Relaxed structures from a DFT study of these cases:
- RuO4 adsorbed on a full inhibitor layer of butyl(dimethylamino)dimethylsilane (bound by SiMe2(nBu)(NMe2) + H* → SiC6H15* + C2H7N; 2.1 per nm²) on amorphous SiO2 with 4.1 OH per nm²
- the reaction [C6H14Si]H* + RuO4 → [C6H14Si]ORuO2(OH)* at a full inhibitor layer of butyl(dimethylamino)dimethylsilane (bound by SiMe2(nBu)(NMe2) + H* → SiC6H15* + C2H7N; 2.1 per nm²) on amorphous SiO2 with 4.1 OH per nm²
- the reaction O-H* + RuO4 → O-RuO3(OH)* at a full inhibitor layer of butyl(dimethylamino)dimethylsilane (bound by SiMe2(nBu)(NMe2) + H* → SiC6H15* + C2H7N; 2.1 per nm²) on amorphous SiO2 with 4.1 OH per nm²
- RuO4 adsorbed on a full inhibitor layer of butyl(dimethylamino)dimethylsilane (bound by SiMe2(nBu)(NMe2) + H* → SiC6H15* + C2H7N; 2.1 per nm²), less one molecule per cell, on amorphous SiO2 with 4.1 OH per nm²
- the reaction [C6H14Si]H* + RuO4 → [C6H14Si]ORuO2(OH)* at a full inhibitor layer of butyl(dimethylamino)dimethylsilane (bound by SiMe2(nBu)(NMe2) + H* → SiC6H15* + C2H7N; 2.1 per nm²), less one molecule per cell, on amorphous SiO2 with 4.1 OH per nm²
- the reaction O-H* + RuO4 → O-RuO3(OH)* at a full inhibitor layer of butyl(dimethylamino)dimethylsilane (bound by SiMe2(nBu)(NMe2) + H* → SiC6H15* + C2H7N; 2.1 per nm²), less one molecule per cell, on amorphous SiO2 with 4.1 OH per nm²

They can include metastable forms and reference structures, such as a clean host or a free molecule. Learned potentials proposed many of the starting structures, and made any amorphous part.

A slab (C18H54O64RuSi32), relaxed in r2SCAN+rVV10 with the first 34 atoms held:
169
Lattice="12.0481 0 0 -0.1842 12.0409 0 0 0 27.5" pbc="T T F"
H 6.495 8.504 6
H 1.397 2.37 6.221
H 5.891 4.253 6.189
H 11.44 11.547 6.235
O 0.269 11.591 6.618
O 0.771 2.226 6.933
O 8.161 3.645 7.092
H 10.633 4.226 7.212
Si 6.606 3.958 7.436
Si 6.571 8.685 7.449
Si 0.771 0.764 7.654
O 7.192 10.182 7.743
H 2.94 4.14 7.884
Si 9.444 3.98 8.027
O 5.941 2.668 8.148
O 7.549 7.546 8.092
O 5.076 8.57 8.086
O 2.237 0.405 8.21
O 6.488 5.182 8.481
O 9.145 0.083 8.704
O 11.695 0.874 8.784
O 9.067 5.368 8.81
O 3.884 10.753 8.875
O 9.703 2.679 8.951
Si 7.654 6.183 8.968
Si 7.948 10.878 9
Si 3.326 0.06 9.347
Si 10.2 1.178 9.301
Si 4.285 9.267 9.312
O 8.806 9.659 9.647
O 2.968 8.441 9.835
O 6.863 11.426 10.101
O 5.329 9.28 10.562
O 2.308 11.819 10.685
Si 3.01 4.302 9.33
O 3.012 5.896 9.475
O 4.47 1.164 9.66
Si 5.36 2.516 9.664
O 4.376 3.745 9.988
O 1.793 3.611 10.148
O 7.306 6.46 10.519
Si 2.848 7.028 10.583
O 6.527 2.628 10.794
O 10.348 1.092 10.902
Si 9.181 9.471 11.22
O 1.404 6.812 11.291
O 11.72 3.281 11.541
O 10.666 10.003 11.48
O 4.124 7.042 11.598
O 9.043 3.174 11.747
Si 1.284 3.324 11.661
Si 7.097 11.502 11.706
O 8.994 7.963 11.752
Si 10.451 2.36 11.92
Si 4.969 8.406 11.922
O 7.96 0.87 12.032
Si 7.61 2.444 11.987
Si 7.655 7.067 11.968
Si 1.999 0.303 12.127
O 8.157 10.357 12.108
O 1.957 1.936 12.2
O 0.308 11.837 12.322
O 6.404 7.962 12.521
O 1.661 4.589 12.641
Si 1.15 6.136 12.747
O 5.852 11.354 12.727
Si 11.428 10.611 12.766
O 3.99 9.279 12.864
O 7.938 5.913 13.045
O 11.679 6.18 13.33
O 0.297 9.379 13.275
O 2.727 11.631 13.268
O 10.755 1.815 13.401
O 7.108 2.791 13.488
O 1.924 7.173 13.752
H 4.442 2.448 13.888
H 3.792 4.088 13.885
O 10.375 11.225 13.854
Si 3.369 10.302 13.957
Si 1.15 8.5 14.334
H 7.925 10.285 14.342
Si 5.95 11.328 14.384
Si 10.304 0.694 14.472
C 4.096 3.26 14.528
O 9.339 4.23 14.494
Si 8.565 5.66 14.512
O 8.745 0.973 14.771
Si 7.405 1.893 14.832
H 2.151 2.375 14.83
O 6.223 0.792 14.939
Si 11.24 6.578 14.866
O 9.644 6.848 14.856
O 2.288 9.502 14.884
O 7.124 10.331 14.875
O 4.549 10.755 14.943
H 5.459 7.937 14.969
H 4.951 3.598 15.121
H 10.116 4.161 15.064
H 4.462 6.484 15.175
C 2.958 2.813 15.43
O 0.033 7.896 15.355
H 2.073 4.747 15.528
O 7.412 5.604 15.636
C 5.051 7.238 15.702
O 11.164 0.857 15.812
O 11.563 5.349 15.851
H 3.305 2.022 16.104
H 7.403 3.757 16.072
O 7.356 2.792 16.17
C 2.38 3.968 16.239
H 1.443 11.538 16.201
H 4.378 7.809 16.349
H 10.639 9.758 16.265
H 0.615 2.78 16.627
Si 6.447 6.498 16.678
H 7.787 8.569 16.693
H 3.166 4.422 16.852
H 9.261 10.616 16.97
C 1.195 3.564 17.131
C 10.329 10.403 17.088
C 1.094 11.742 17.22
Si 11.294 11.993 17.179
H 3.563 10.554 17.298
H 5.442 4.392 17.397
Si 0.027 4.983 17.402
C 7.487 7.834 17.442
H 1.733 0.662 17.492
H 1.723 6.779 17.485
O 7.308 0.144 17.593
H 1.27 9.668 17.802
O 5.148 1.864 17.903
H 9.969 3.754 17.862
C 5.842 5.26 17.939
H 8.389 7.431 17.909
H 10.444 9.833 18.015
H 1.548 3.128 18.072
C 0.885 6.473 18.116
H 0.21 7.328 18.205
H 6.922 8.367 18.212
C 1.601 10.65 18.163
C 10.53 4.557 18.348
H 3.952 6.238 18.282
C 3.121 10.649 18.295
H 9.873 5.431 18.409
H 6.704 4.887 18.507
Ru 6.517 1.209 18.632
H 9.854 1.209 18.556
C 10.905 0.928 18.656
H 3.437 11.627 18.679
H 11.485 1.844 18.784
H 3.334 8.562 18.837
C 4.762 5.805 18.88
O 7.57 2.427 19.128
H 1.281 6.25 19.111
H 3.815 3.907 19.208
C 3.642 9.545 19.203
H 1.159 10.769 19.161
H 4.733 9.554 19.261
H 10.742 4.235 19.37
H 5.165 6.63 19.48
H 11.006 0.338 19.571
C 4.163 4.752 19.814
O 6.022 0.347 19.992
H 3.256 9.653 20.22
H 3.276 5.17 20.302
H 6.048 3.864 20.441
C 5.131 4.26 20.88
H 4.687 3.471 21.489
H 5.418 5.076 21.549

A slab (C18H54O64RuSi32), relaxed in r2SCAN+rVV10 with the first 34 atoms held:
169
Lattice="12.0481 0 0 -0.1842 12.0409 0 0 0 27.5" pbc="T T F"
H 6.495 8.504 6
H 1.397 2.37 6.221
H 5.891 4.253 6.189
H 11.44 11.547 6.235
O 0.269 11.591 6.618
O 0.771 2.226 6.933
O 8.161 3.645 7.092
H 10.633 4.226 7.212
Si 6.606 3.958 7.436
Si 6.571 8.685 7.449
Si 0.771 0.764 7.654
O 7.192 10.182 7.743
H 2.94 4.14 7.884
Si 9.444 3.98 8.027
O 5.941 2.668 8.148
O 7.549 7.546 8.092
O 5.076 8.57 8.086
O 2.237 0.405 8.21
O 6.488 5.182 8.481
O 9.145 0.083 8.704
O 11.695 0.874 8.784
O 9.067 5.368 8.81
O 3.884 10.753 8.875
O 9.703 2.679 8.951
Si 7.654 6.183 8.968
Si 7.948 10.878 9
Si 3.326 0.06 9.347
Si 10.2 1.178 9.301
Si 4.285 9.267 9.312
O 8.806 9.659 9.647
O 2.968 8.441 9.835
O 6.863 11.426 10.101
O 5.329 9.28 10.562
O 2.308 11.819 10.685
Si 3.012 4.3 9.332
O 3.008 5.893 9.488
O 4.471 1.163 9.66
Si 5.365 2.514 9.668
O 4.378 3.743 9.989
O 1.792 3.607 10.146
O 7.304 6.459 10.518
Si 2.844 7.032 10.589
O 6.529 2.617 10.806
O 10.352 1.088 10.902
Si 9.18 9.465 11.216
O 1.397 6.83 11.298
O 11.716 3.276 11.546
O 10.667 10 11.455
O 4.117 7.047 11.608
Si 1.278 3.329 11.658
O 8.998 7.957 11.75
Si 7.099 11.496 11.706
O 9.05 3.162 11.761
Si 10.456 2.346 11.931
Si 4.968 8.41 11.924
O 7.977 0.856 12.035
Si 7.618 2.429 11.999
Si 7.655 7.065 11.965
Si 1.996 0.312 12.123
O 8.151 10.344 12.108
O 1.956 1.945 12.203
O 0.304 11.846 12.306
O 6.406 7.964 12.515
O 1.645 4.602 12.63
Si 11.434 10.606 12.736
O 5.852 11.365 12.729
Si 1.135 6.149 12.75
O 3.99 9.292 12.861
O 7.939 5.908 13.039
O 0.323 9.38 13.221
O 11.666 6.195 13.338
O 2.724 11.646 13.266
O 10.773 1.793 13.411
O 7.132 2.76 13.506
H 3.735 3.946 13.666
O 1.91 7.178 13.764
O 10.372 11.197 13.826
H 4.563 2.4 13.855
Si 3.362 10.315 13.952
Si 1.142 8.519 14.318
H 7.899 10.228 14.317
C 4.159 3.256 14.396
Si 5.95 11.318 14.384
Si 10.331 0.658 14.473
O 9.366 4.243 14.493
Si 8.566 5.659 14.508
O 8.783 0.964 14.809
H 4.61 6.452 14.762
Si 7.435 1.879 14.863
H 2.377 2.172 14.942
H 4.999 3.765 14.876
Si 11.226 6.616 14.869
O 9.626 6.861 14.858
H 5.457 8.007 14.894
O 2.276 9.521 14.875
O 7.102 10.287 14.856
O 4.54 10.768 14.941
O 6.267 0.762 14.979
H 10.125 4.179 15.087
H 1.957 4.596 15.225
O -0.002 7.957 15.332
C 3.119 2.824 15.417
C 5.022 7.183 15.462
O 7.405 5.582 15.621
O 11.223 0.74 15.808
O 11.574 5.418 15.884
C 2.394 4.008 16.04
H 7.417 3.758 16.055
H 4.197 7.593 16.051
H 3.594 2.225 16.203
O 7.375 2.797 16.182
H 9.835 9.908 16.385
H 3.121 4.669 16.525
H 2.182 0.304 16.648
H 0.684 2.813 16.614
Si 6.321 6.454 16.566
H 7.795 8.414 16.675
H 0.64 10.256 16.831
H 8.636 11.081 16.938
C 1.297 3.618 17.04
H 5.335 4.308 17.136
H 4.731 0.338 17.217
C 9.618 10.655 17.154
H 2.017 6.767 17.306
H 3.174 10.263 17.306
Si 10.964 11.937 17.253
Si 0.195 5.078 17.379
C 7.306 7.78 17.417
C 0.529 11.057 17.572
C 1.811 11.887 17.627
C 5.631 5.175 17.74
H 1.74 3.215 17.958
C 1.192 6.531 17.984
H 6.667 8.434 18.017
C 3.029 11.063 18.037
H 10.125 4.006 18.072
H 0.587 7.433 18.099
H 8.074 7.363 18.073
H 9.544 10.124 18.108
H 4.698 5.537 18.192
C 4.302 11.888 18.162
H 1.874 0.68 18.33
H 9.815 1.626 18.389
H 7.59 4.512 18.393
H 5.159 11.267 18.436
C 10.794 4.755 18.502
H 0.392 10.538 18.532
C 10.769 1.133 18.59
H 10.218 5.674 18.644
O 4.19 8.157 18.606
H 11.539 1.902 18.665
H 6.005 2.662 18.803
C 6.602 4.712 18.829
H 4.379 0.623 18.925
H 1.624 6.284 18.959
H 2.807 10.575 18.996
C 6.133 3.454 19.548
H 11.098 4.398 19.488
H 10.692 0.64 19.562
H 6.761 5.518 19.558
H 5.143 3.638 19.983
H 8.091 2.801 20.203
Ru 4.411 7.92 20.257
C 7.103 2.999 20.628
O 6.043 8.105 20.625
O 3.912 6.364 20.669
H 6.763 2.085 21.118
O 3.501 9.056 21.103
H 7.223 3.766 21.398

A slab (C18H54O64RuSi32), relaxed in r2SCAN+rVV10 with the first 34 atoms held:
169
Lattice="12.0481 0 0 -0.1842 12.0409 0 0 0 27.5" pbc="T T F"
H 6.495 8.504 6
H 1.397 2.37 6.221
H 5.891 4.253 6.189
H 11.44 11.547 6.235
O 0.269 11.591 6.618
O 0.771 2.226 6.933
O 8.161 3.645 7.092
H 10.633 4.226 7.212
Si 6.606 3.958 7.436
Si 6.571 8.685 7.449
Si 0.771 0.764 7.654
O 7.192 10.182 7.743
H 2.94 4.14 7.884
Si 9.444 3.98 8.027
O 5.941 2.668 8.148
O 7.549 7.546 8.092
O 5.076 8.57 8.086
O 2.237 0.405 8.21
O 6.488 5.182 8.481
O 9.145 0.083 8.704
O 11.695 0.874 8.784
O 9.067 5.368 8.81
O 3.884 10.753 8.875
O 9.703 2.679 8.951
Si 7.654 6.183 8.968
Si 7.948 10.878 9
Si 3.326 0.06 9.347
Si 10.2 1.178 9.301
Si 4.285 9.267 9.312
O 8.806 9.659 9.647
O 2.968 8.441 9.835
O 6.863 11.426 10.101
O 5.329 9.28 10.562
O 2.308 11.819 10.685
Si 3.012 4.302 9.329
O 3.018 5.897 9.47
O 4.47 1.163 9.659
Si 5.36 2.516 9.665
O 4.376 3.744 9.989
O 1.794 3.614 10.149
O 7.304 6.463 10.517
Si 2.852 7.026 10.58
O 6.527 2.627 10.794
O 10.347 1.092 10.902
Si 9.181 9.472 11.22
O 1.406 6.808 11.285
O 11.719 3.28 11.54
O 10.666 10.004 11.481
O 4.125 7.041 11.597
Si 1.284 3.324 11.661
Si 7.096 11.501 11.706
O 9.042 3.172 11.751
O 8.994 7.963 11.751
Si 10.45 2.359 11.92
Si 4.97 8.405 11.922
O 7.959 0.869 12.034
Si 7.608 2.443 11.99
Si 7.655 7.068 11.966
Si 1.999 0.302 12.128
O 8.155 10.356 12.108
O 1.957 1.936 12.199
O 0.309 11.836 12.323
O 6.404 7.961 12.523
O 1.66 4.588 12.642
Si 1.149 6.135 12.741
O 5.851 11.353 12.728
Si 11.425 10.612 12.768
O 3.99 9.277 12.866
O 7.944 5.91 13.037
O 11.675 6.186 13.313
O 0.291 9.379 13.28
O 2.727 11.63 13.268
O 10.757 1.816 13.403
O 7.1 2.789 13.489
O 1.922 7.173 13.745
H 4.39 2.456 13.912
O 10.371 11.228 13.853
H 3.799 4.119 13.957
Si 3.367 10.3 13.957
Si 1.148 8.497 14.333
H 7.922 10.283 14.342
Si 5.948 11.327 14.385
Si 10.302 0.696 14.473
O 9.327 4.222 14.499
Si 8.562 5.658 14.508
C 4.064 3.258 14.576
O 8.743 0.978 14.772
Si 7.401 1.894 14.836
H 2.077 2.456 14.82
O 6.223 0.789 14.944
Si 11.242 6.57 14.854
O 9.646 6.839 14.858
O 2.286 9.499 14.883
O 7.122 10.331 14.877
O 4.548 10.752 14.945
H 10.126 4.164 15.04
H 5.368 7.94 15.018
H 4.922 3.542 15.191
H 4.445 6.431 15.167
C 2.898 2.822 15.447
O 0.034 7.885 15.353
H 2.103 4.788 15.645
O 7.398 5.611 15.619
C 4.998 7.192 15.724
O 11.161 0.854 15.815
O 11.577 5.325 15.816
H 3.201 1.981 16.08
H 7.4 3.76 16.067
O 7.349 2.796 16.172
H 1.408 11.497 16.236
C 2.367 3.957 16.314
H 10.617 9.746 16.261
H 4.298 7.701 16.394
H 0.602 2.756 16.665
Si 6.425 6.479 16.673
H 7.775 8.542 16.675
H 9.22 10.616 16.913
H 3.168 4.341 16.957
C 10.282 10.398 17.069
C 1.158 3.552 17.176
Si 11.256 11.981 17.184
H 3.468 10.389 17.31
C 1.052 11.705 17.252
H 5.439 4.363 17.385
Si -0.043 4.954 17.391
C 7.44 7.835 17.436
H 1.707 0.614 17.534
O 7.348 0.182 17.625
H 1.648 6.744 17.623
H 9.904 3.676 17.73
O 5.084 1.778 17.8
H 1.145 9.627 17.843
C 5.887 5.206 17.927
H 8.319 7.447 17.957
H 10.361 9.834 18.003
H 1.483 3.129 18.133
H 0.063 7.316 18.143
C 10.413 4.499 18.241
H 9.733 5.356 18.247
C 0.739 6.458 18.16
H 6.844 8.399 18.16
C 1.523 10.595 18.195
C 3.043 10.526 18.31
H 6.789 4.802 18.406
H 9.803 1.215 18.525
H 4.015 6.114 18.53
Ru 6.427 1.182 18.62
C 10.845 0.913 18.655
H 3.41 11.495 18.669
H 11.438 1.814 18.816
H 3.163 8.442 18.898
C 4.913 5.693 19
O 7.37 2.446 19.212
H 1.011 6.266 19.2
C 3.522 9.419 19.237
H 1.097 10.74 19.197
H 10.565 4.193 19.278
H 4.612 9.376 19.283
H 4.004 3.788 19.376
H 10.904 0.308 19.564
H 5.361 6.513 19.575
O 5.879 0.27 19.926
C 4.49 4.582 19.956
H 3.154 9.567 20.256
H 5.389 4.133 20.395
H 2.656 5.509 20.643
C 3.561 5.062 21.061
H 3.26 4.242 21.715
H 4.045 5.823 21.678

A slab (C18H54O60Si32), relaxed in r2SCAN+rVV10 with the first 34 atoms held:
164
Lattice="12.0481 0 0 -0.1842 12.0409 0 0 0 30" pbc="T T F"
H 6.495 8.504 6
H 1.397 2.37 6.221
H 5.891 4.253 6.189
H 11.44 11.547 6.235
O 0.269 11.591 6.618
O 0.771 2.226 6.933
O 8.161 3.645 7.092
H 10.633 4.226 7.212
Si 6.606 3.958 7.436
Si 6.571 8.685 7.449
Si 0.771 0.764 7.654
O 7.192 10.182 7.744
H 2.94 4.14 7.884
Si 9.444 3.98 8.027
O 5.941 2.668 8.148
O 7.549 7.546 8.092
O 5.076 8.57 8.086
O 2.237 0.405 8.21
O 6.488 5.182 8.481
O 9.145 0.083 8.704
O 11.695 0.874 8.784
O 9.067 5.368 8.81
O 3.884 10.753 8.875
O 9.703 2.679 8.951
Si 7.654 6.183 8.968
Si 7.948 10.878 9.001
Si 3.326 0.06 9.346
Si 10.2 1.178 9.301
Si 4.285 9.267 9.312
O 8.806 9.659 9.647
O 2.968 8.441 9.835
O 6.863 11.426 10.101
O 5.329 9.28 10.562
O 2.308 11.819 10.685
Si 3.013 4.3 9.33
O 3.015 5.894 9.475
O 4.47 1.163 9.659
Si 5.362 2.514 9.666
O 4.378 3.743 9.989
O 1.794 3.609 10.148
O 7.301 6.464 10.516
Si 2.849 7.027 10.581
O 6.527 2.619 10.8
O 10.35 1.093 10.901
Si 9.18 9.47 11.219
O 1.402 6.813 11.285
O 11.716 3.282 11.539
O 10.663 10.007 11.479
O 4.123 7.042 11.599
Si 1.28 3.324 11.658
O 8.996 7.961 11.749
Si 7.097 11.5 11.707
O 9.04 3.171 11.752
Si 10.449 2.36 11.92
Si 4.969 8.405 11.921
O 7.972 0.863 12.032
Si 7.609 2.435 11.995
Si 7.654 7.068 11.964
Si 1.999 0.304 12.127
O 8.15 10.348 12.11
O 1.954 1.938 12.204
O 0.309 11.837 12.322
O 6.404 7.962 12.522
O 1.655 4.592 12.637
Si 1.145 6.139 12.741
O 5.854 11.363 12.734
Si 11.425 10.613 12.765
O 3.991 9.281 12.861
O 7.942 5.91 13.034
O 11.674 6.185 13.322
O 0.291 9.379 13.274
O 2.728 11.633 13.268
O 10.756 1.816 13.402
O 7.105 2.769 13.495
O 1.92 7.174 13.746
H 3.725 3.983 13.821
H 4.488 2.397 13.931
O 10.371 11.227 13.851
Si 3.369 10.303 13.954
Si 1.148 8.5 14.329
H 7.9 10.234 14.302
Si 5.953 11.323 14.391
Si 10.308 0.696 14.474
C 4.107 3.233 14.517
O 9.336 4.235 14.492
Si 8.563 5.665 14.505
O 8.756 0.982 14.795
Si 7.407 1.894 14.858
H 2.25 2.226 14.947
Si 11.236 6.581 14.859
O 9.641 6.853 14.852
O 2.286 9.502 14.878
O 7.127 10.318 14.872
O 4.548 10.753 14.943
O 6.244 0.772 14.976
H 4.954 3.676 15.046
H 5.41 7.966 15.014
H 10.115 4.167 15.059
H 4.463 6.467 15.104
H 2.009 4.653 15.424
O 0.033 7.896 15.353
C 3.026 2.784 15.486
O 7.4 5.617 15.615
C 5.01 7.209 15.693
O 11.187 0.849 15.805
O 11.56 5.349 15.839
H 7.407 3.769 16.054
H 3.447 2.088 16.221
O 7.348 2.81 16.175
C 2.363 3.958 16.196
H 1.441 11.49 16.237
H 10.64 9.746 16.259
H 4.298 7.714 16.353
H 0.616 2.757 16.615
Si 6.403 6.46 16.665
H 7.771 8.51 16.743
H 3.109 4.515 16.774
H 9.244 10.617 16.905
C 1.194 3.55 17.106
C 10.305 10.4 17.065
Si 11.284 11.982 17.175
H 5.404 4.325 17.301
H 3.452 10.261 17.299
C 1.078 11.694 17.251
Si 0.028 4.97 17.384
H 1.741 0.596 17.546
H 1.724 6.764 17.475
C 7.41 7.791 17.482
H 9.973 3.74 17.848
H 1.111 9.615 17.838
C 5.821 5.163 17.874
H 1.56 3.127 18.047
H 8.272 7.382 18.014
H 10.383 9.838 18
C 0.895 6.447 18.113
H 0.224 7.301 18.23
H 6.803 8.344 18.204
C 1.523 10.57 18.189
C 10.529 4.548 18.33
C 3.04 10.444 18.295
H 6.7 4.753 18.384
H 9.873 5.422 18.377
H 3.969 6.16 18.376
C 10.884 0.914 18.65
H 9.82 1.154 18.572
H 3.456 11.403 18.624
H 11.436 1.85 18.758
C 4.786 5.645 18.895
H 3.074 8.371 18.93
H 3.689 3.805 19.07
H 1.306 6.203 19.097
C 3.472 9.338 19.248
H 1.108 10.727 19.193
H 4.559 9.25 19.296
H 10.739 4.238 19.356
H 11.028 0.336 19.567
H 5.236 6.392 19.56
C 4.19 4.517 19.738
H 5.949 3.258 19.961
H 3.108 9.524 20.262
H 3.412 4.931 20.389
C 5.218 3.776 20.584
H 4.741 3.029 21.221
H 5.762 4.469 21.231

A slab (C18H54O64RuSi32), relaxed in r2SCAN+rVV10 with the first 34 atoms held:
169
Lattice="12.0481 0 0 -0.1842 12.0409 0 0 0 27.5" pbc="T T F"
H 6.495 8.504 6
H 1.397 2.37 6.221
H 5.891 4.253 6.189
H 11.44 11.547 6.235
O 0.269 11.591 6.618
O 0.771 2.226 6.933
O 8.161 3.645 7.092
H 10.633 4.226 7.212
Si 6.606 3.958 7.436
Si 6.571 8.685 7.449
Si 0.771 0.764 7.654
O 7.192 10.182 7.743
H 2.94 4.14 7.884
Si 9.444 3.98 8.027
O 5.941 2.668 8.148
O 7.549 7.546 8.092
O 5.076 8.57 8.086
O 2.237 0.405 8.21
O 6.488 5.182 8.481
O 9.145 0.083 8.704
O 11.695 0.874 8.784
O 9.067 5.368 8.81
O 3.884 10.753 8.875
O 9.703 2.679 8.951
Si 7.654 6.183 8.968
Si 7.948 10.878 9
Si 3.326 0.06 9.347
Si 10.2 1.178 9.301
Si 4.285 9.267 9.312
O 8.806 9.659 9.647
O 2.968 8.441 9.835
O 6.863 11.426 10.101
O 5.329 9.28 10.562
O 2.308 11.819 10.685
Si 3.011 4.304 9.329
O 3.015 5.898 9.469
O 4.473 1.163 9.662
Si 5.362 2.517 9.668
O 4.375 3.744 9.99
O 1.79 3.617 10.146
O 7.315 6.454 10.523
Si 2.845 7.026 10.581
O 6.524 2.63 10.811
O 10.328 1.09 10.904
Si 9.181 9.471 11.218
O 1.398 6.805 11.281
O 11.717 3.263 11.536
O 10.658 10.028 11.468
O 4.124 7.035 11.592
Si 1.28 3.329 11.657
O 8.995 7.966 11.748
Si 7.091 11.492 11.701
O 9.04 3.17 11.792
Si 10.449 2.349 11.93
Si 4.967 8.399 11.919
Si 7.603 2.44 12.01
Si 7.661 7.062 11.976
Si 1.995 0.314 12.121
O 7.939 0.861 12.053
O 8.154 10.353 12.114
O 1.971 1.947 12.197
O 0.297 11.868 12.302
O 6.401 7.96 12.521
O 1.645 4.592 12.64
Si 1.123 6.138 12.74
Si 11.439 10.623 12.746
O 5.829 11.319 12.697
O 3.97 9.27 12.85
O 7.969 5.926 13.065
O 0.337 9.394 13.2
O 11.649 6.187 13.304
O 2.717 11.637 13.263
O 10.748 1.811 13.414
O 7.105 2.759 13.523
O 1.903 7.172 13.744
H 4.469 2.636 13.815
H 3.843 4.285 13.868
Si 3.339 10.292 13.94
O 10.408 11.219 13.866
H 7.845 10.139 14.228
Si 1.129 8.509 14.302
Si 5.925 11.27 14.346
Si 10.327 0.683 14.488
C 4.13 3.429 14.482
Si 8.385 5.878 14.642
H 2.143 2.645 14.726
O 8.757 0.948 14.782
Si 7.394 1.818 14.831
Si 11.215 6.594 14.846
O 9.636 6.914 14.846
O 7.117 10.302 14.838
O 6.2 0.733 14.907
O 2.259 9.51 14.872
O 4.526 10.731 14.927
O 8.938 4.406 15.024
H 4.996 3.764 15.068
H 4.954 8.192 15.195
O -0.015 7.952 15.298
C 2.973 2.976 15.359
O 7.148 6.304 15.549
H 2.204 4.939 15.632
H 8.452 3.96 15.738
H 4.082 6.742 15.7
O 11.178 0.855 15.83
O 11.646 5.43 15.844
H 3.252 2.1 15.956
C 4.705 7.568 16.055
O 7.29 2.676 16.21
H 1.554 11.586 16.163
C 2.471 4.087 16.272
H 10.787 9.766 16.364
H 5.298 2.569 16.542
H 0.703 2.889 16.632
H 4.115 8.177 16.743
Si 6.287 6.948 16.8
H 3.287 4.445 16.911
H 7.396 9.149 16.939
C 1.276 3.671 17.147
H 9.416 10.587 17.116
C 10.494 10.417 17.189
C 1.217 11.821 17.179
Si 11.411 12.035 17.195
H 3.712 10.619 17.336
H 1.847 0.753 17.421
O 5.203 2.177 17.428
H 5.639 4.696 17.413
Si 0.089 5.086 17.385
O 7.84 0.46 17.483
H 1.776 6.898 17.495
C 7.288 8.292 17.605
H 10.096 3.808 17.825
H 1.416 9.766 17.819
H 8.289 7.93 17.857
Ru 6.958 1.784 18.028
C 5.936 5.566 18.011
H 1.617 3.236 18.092
C 0.929 6.585 18.113
H 10.676 9.872 18.12
H 0.243 7.432 18.181
C 1.732 10.761 18.156
C 10.6 4.634 18.331
C 3.249 10.776 18.316
H 9.907 5.481 18.358
H 6.869 5.29 18.517
H 3.942 6.223 18.49
H 6.814 8.632 18.529
H 3.561 11.775 18.644
C 11.105 0.991 18.691
H 10.041 1.236 18.685
O 7.955 2.964 18.683
H 11.663 1.926 18.751
C 4.832 5.877 19.027
H 3.464 8.721 18.982
H 1.307 6.375 19.118
H 1.275 10.902 19.146
H 4.15 3.852 19.257
C 3.743 9.728 19.304
O 6.119 1.187 19.364
H 10.796 4.328 19.361
H 4.83 9.757 19.409
H 11.306 0.422 19.602
H 5.139 6.712 19.669
C 4.434 4.689 19.905
H 6.438 3.956 20.344
H 3.309 9.883 20.296
H 3.538 4.954 20.478
C 5.525 4.247 20.87
H 5.204 3.394 21.47
H 5.795 5.057 21.553
